Relaxed structures: P6/mmm LaZn5(11-21) on P4/nmm TaMoN(001)

1 cell of LaZn5(11-21) on 5 of TaMoN(001), with [2-1-1-3] along [120]; the film is strained by +3.7% and −2.5% in the plane and −0.5% along its normal. The learned potential PET-MAD placed the film on the substrate, for up to three pairs of terminations. DFT then relaxed up to 6 Å on each side of the interface, with the rest of the substrate held and the rest of the film rigid, and the same atoms of each slab alone.

The interface (6 La, 20 Mo, 20 N, 20 Ta and 30 Zn atoms), relaxed in r2SCAN+rVV10:
96
Lattice="3.0719 6.1437 0 -6.1437 3.0719 0 0 0 40.96" pbc="T T F"
N -0.003 1.529 6.713
N -3.075 4.601 6.713
N -0.003 4.601 6.713
N -3.075 7.673 6.713
N -0.003 7.673 6.713
Ta -4.61 3.066 7.076
Ta -1.538 3.066 7.076
Ta -4.61 6.137 7.076
Ta -1.538 6.137 7.076
Ta 1.534 6.137 7.076
Mo -0.005 1.532 8.908
Mo -3.076 4.604 8.908
Mo -0.005 4.604 8.908
Mo -3.076 7.676 8.908
Mo -0.005 7.676 8.908
Mo -4.614 3.068 10.393
Mo -1.542 3.068 10.393
Mo 1.53 3.068 10.393
Mo -1.542 6.14 10.393
Mo 1.53 6.14 10.393
Ta -3.072 1.536 12.229
Ta 0 1.536 12.229
Ta -3.072 4.608 12.229
Ta 0 4.608 12.229
Ta -3.072 7.68 12.229
N -4.608 3.072 12.567
N -1.536 3.072 12.567
N 1.536 3.072 12.567
N -1.536 6.144 12.567
N 1.536 6.144 12.567
N -3.072 1.536 14.484
N 0 1.536 14.484
N -3.072 4.608 14.484
N 0 4.608 14.484
N -3.072 7.68 14.484
Ta -4.608 3.072 14.822
Ta -1.536 3.072 14.822
Ta 1.536 3.072 14.822
Ta -1.536 6.144 14.822
Ta 1.536 6.144 14.822
Mo -3.066 1.54 16.666
Mo -0.01 1.543 16.67
Mo -3.071 4.605 16.669
Mo -0.007 4.606 16.669
Mo -3.075 7.683 16.666
Mo -4.605 3.077 18.132
Mo -1.548 3.07 18.228
Mo 1.523 3.079 18.154
Mo -1.537 6.137 18.15
Mo 1.525 6.152 18.164
Ta -3.065 7.663 20.048
Ta 0.018 1.55 20.095
Ta -3.107 4.619 20.105
Ta -0.027 4.612 20.143
Ta -0.076 7.645 20.138
N -4.628 3.075 20.236
N 1.533 3.089 20.302
N -1.575 6.127 20.292
N 1.531 6.138 20.285
N -1.571 3.057 20.422
Zn 2.231 6.12 22.31
Zn 1.422 3.733 22.651
Zn -1.714 7.822 22.803
Zn -4.88 4.315 22.933
La -1.702 2.844 23.004
Zn -0.173 5.832 22.954
Zn -2.782 5.71 24.03
Zn 0.838 2.611 25.183
Zn -3.847 3.575 25.179
Zn -0.708 7.175 25.178
Zn -0.679 4.669 25.298
La 2.374 5.553 25.262
Zn -1.729 2.459 26.35
Zn 0.36 1.34 27.484
Zn -4.276 2.354 27.483
Zn 0.334 3.891 27.484
La -2.738 5.424 27.485
Zn 0.307 6.444 27.485
Zn 2.412 5.337 28.612
La -1.641 2.14 29.71
Zn 1.381 3.183 29.716
Zn -4.725 3.698 29.708
Zn -0.114 5.234 29.709
Zn -1.62 7.306 29.716
Zn -2.649 5.163 30.833
Zn -3.616 3.002 31.928
Zn -0.578 4.014 31.925
Zn -5.133 5.039 31.954
La 2.5 5.078 31.96
Zn -0.595 6.556 31.954
Zn -1.554 1.89 33.196
Zn 0.563 3.329 34.145
Zn -1.06 7.904 34.147
La -2.566 4.921 34.178
Zn -5.633 3.819 34.288
Zn 0.543 5.876 34.278

The strained slab of P6/mmm LaZn5(11-21) alone (6 La and 30 Zn atoms), relaxed in r2SCAN+rVV10:
36
Lattice="3.0719 6.1437 0 -6.1437 3.0719 0 0 0 25.6" pbc="T T F"
Zn 2.175 5.942 6.772
Zn 1.244 3.678 7.325
Zn -1.863 7.763 7.325
Zn -5.068 4.273 7.437
Zn -0.243 5.882 7.436
La -1.875 2.735 7.479
Zn -2.854 5.677 8.499
Zn 0.698 2.553 9.697
Zn -3.912 3.591 9.703
Zn -0.756 4.642 9.702
Zn -0.749 7.19 9.697
La 2.305 5.558 9.809
Zn -1.785 2.473 10.837
Zn 0.317 1.379 11.99
Zn -4.32 2.393 11.989
Zn 0.29 3.93 11.99
La -2.782 5.463 11.991
Zn 0.264 6.483 11.991
Zn 2.369 5.375 13.119
La -1.685 2.179 14.216
Zn 1.337 3.222 14.222
Zn -4.769 3.737 14.214
Zn -0.158 5.272 14.216
Zn -1.664 7.345 14.222
Zn -2.693 5.202 15.339
Zn -3.66 3.04 16.434
Zn -0.622 4.053 16.431
Zn 0.967 2.006 16.46
La 2.456 5.117 16.466
Zn -0.639 6.595 16.46
Zn -1.598 1.928 17.702
Zn 0.519 3.368 18.651
La -2.61 4.96 18.684
Zn -1.104 7.943 18.653
Zn -5.677 3.857 18.794
Zn 0.499 5.914 18.784

The interface (6 La, 20 Mo, 20 N, 20 Ta and 30 Zn atoms), relaxed in r2SCAN+rVV10:
96
Lattice="3.0719 6.1437 0 -6.1437 3.0719 0 0 0 40.96" pbc="T T F"
N -0.003 1.529 6.535
N -3.075 4.601 6.535
N -0.003 4.601 6.535
N -3.075 7.673 6.535
N -0.003 7.673 6.535
Ta -4.61 3.066 6.898
Ta -1.538 3.066 6.898
Ta -4.61 6.137 6.898
Ta -1.538 6.137 6.898
Ta 1.534 6.137 6.898
Mo -0.005 1.532 8.729
Mo -3.076 4.604 8.729
Mo -0.005 4.604 8.729
Mo -3.076 7.676 8.729
Mo -0.005 7.676 8.729
Mo -4.614 3.068 10.215
Mo -1.542 3.068 10.215
Mo 1.53 3.068 10.215
Mo -1.542 6.14 10.215
Mo 1.53 6.14 10.215
Ta -3.072 1.536 12.051
Ta 0 1.536 12.051
Ta -3.072 4.608 12.051
Ta 0 4.608 12.051
Ta -3.072 7.68 12.051
N -4.608 3.072 12.389
N -1.536 3.072 12.389
N 1.536 3.072 12.389
N -1.536 6.144 12.389
N 1.536 6.144 12.389
N -3.072 1.536 14.306
N 0 1.536 14.306
N -3.072 4.608 14.306
N 0 4.608 14.306
N -3.072 7.68 14.306
Ta -4.608 3.072 14.644
Ta -1.536 3.072 14.644
Ta 1.536 3.072 14.644
Ta -1.536 6.144 14.644
Ta 1.536 6.144 14.644
Mo -3.078 1.54 16.493
Mo 0.002 1.534 16.49
Mo -3.074 4.604 16.49
Mo -0.002 4.607 16.488
Mo -3.062 7.679 16.492
Mo -4.603 3.068 18.02
Mo -1.532 3.077 17.983
Mo -4.609 6.131 17.976
Mo -1.536 6.137 17.997
Mo 1.539 6.145 17.953
Ta -3.011 1.51 19.873
Ta 0.046 1.506 19.932
Ta -0.012 4.622 19.917
Ta -3.142 7.625 19.867
Ta -3.054 4.595 19.966
N 1.52 3.046 20.126
N -1.501 3.057 20.121
N 1.549 6.136 20.081
N -4.605 3.017 20.193
N -1.528 6.164 20.178
Zn -1.553 3.125 22.258
Zn 1.399 4.032 22.441
Zn 1.34 6.626 22.445
La -1.606 8.19 22.623
Zn -3.173 5.051 22.74
Zn 0.338 1.912 23.481
Zn 2.392 5.963 24.749
Zn -3.666 6.467 24.737
Zn -2.164 1.87 24.75
La -0.618 4.851 24.767
Zn -3.703 3.924 24.95
Zn -1.64 7.879 25.937
Zn 1.945 4.713 27.006
Zn -2.711 5.72 27.034
Zn 0.45 6.765 27.019
La 0.383 1.666 27.08
Zn -2.62 3.175 27.081
Zn -0.577 4.631 28.177
Zn -1.599 2.489 29.309
Zn 1.526 3.529 29.308
Zn -3.11 4.543 29.308
Zn 1.499 6.08 29.309
La -1.572 7.613 29.31
Zn 0.507 1.381 30.442
Zn -1.98 1.296 31.547
La -0.504 4.419 31.455
Zn -3.603 5.878 31.548
Zn -3.546 3.335 31.57
Zn 2.576 5.375 31.57
Zn -1.479 7.34 32.745
Zn -2.388 2.638 33.796
Zn 2.053 4.118 33.797
La -5.547 4.175 33.833
Zn -2.545 5.232 33.856
Zn 0.63 6.29 33.863
Zn -0.379 4.02 34.489

The strained slab of P6/mmm LaZn5(11-21) alone (6 La and 30 Zn atoms), relaxed in r2SCAN+rVV10:
36
Lattice="3.0719 6.1437 0 -6.1437 3.0719 0 0 0 25.6" pbc="T T F"
Zn -1.743 2.977 6.723
Zn 1.409 4.028 6.723
Zn -3.215 5.044 6.861
Zn 1.346 6.565 6.86
La -1.696 8.09 6.855
Zn 0.363 1.915 7.81
Zn -2.184 1.792 9.076
Zn -3.692 3.858 9.098
La -0.616 4.849 9.102
Zn 2.44 5.902 9.097
Zn -3.671 6.417 9.076
Zn -1.607 7.822 10.156
Zn -2.665 5.699 11.339
Zn 0.513 6.759 11.339
La 0.453 1.642 11.357
Zn -2.621 3.159 11.359
Zn 2.003 4.701 11.359
Zn -0.534 4.605 12.475
Zn -1.556 2.464 13.607
Zn 1.569 3.503 13.607
Zn -3.067 4.518 13.606
Zn 1.542 6.054 13.607
La -1.529 7.587 13.608
Zn 0.55 1.356 14.74
Zn -1.938 1.271 15.845
La -0.462 4.393 15.753
Zn -3.56 5.852 15.846
Zn -3.503 3.309 15.868
Zn 2.619 5.349 15.868
Zn -1.436 7.314 17.043
Zn -2.345 2.613 18.094
La -5.505 4.149 18.131
Zn -4.048 7.165 18.095
Zn -2.502 5.207 18.154
Zn 0.673 6.264 18.161
Zn -0.336 3.994 18.787
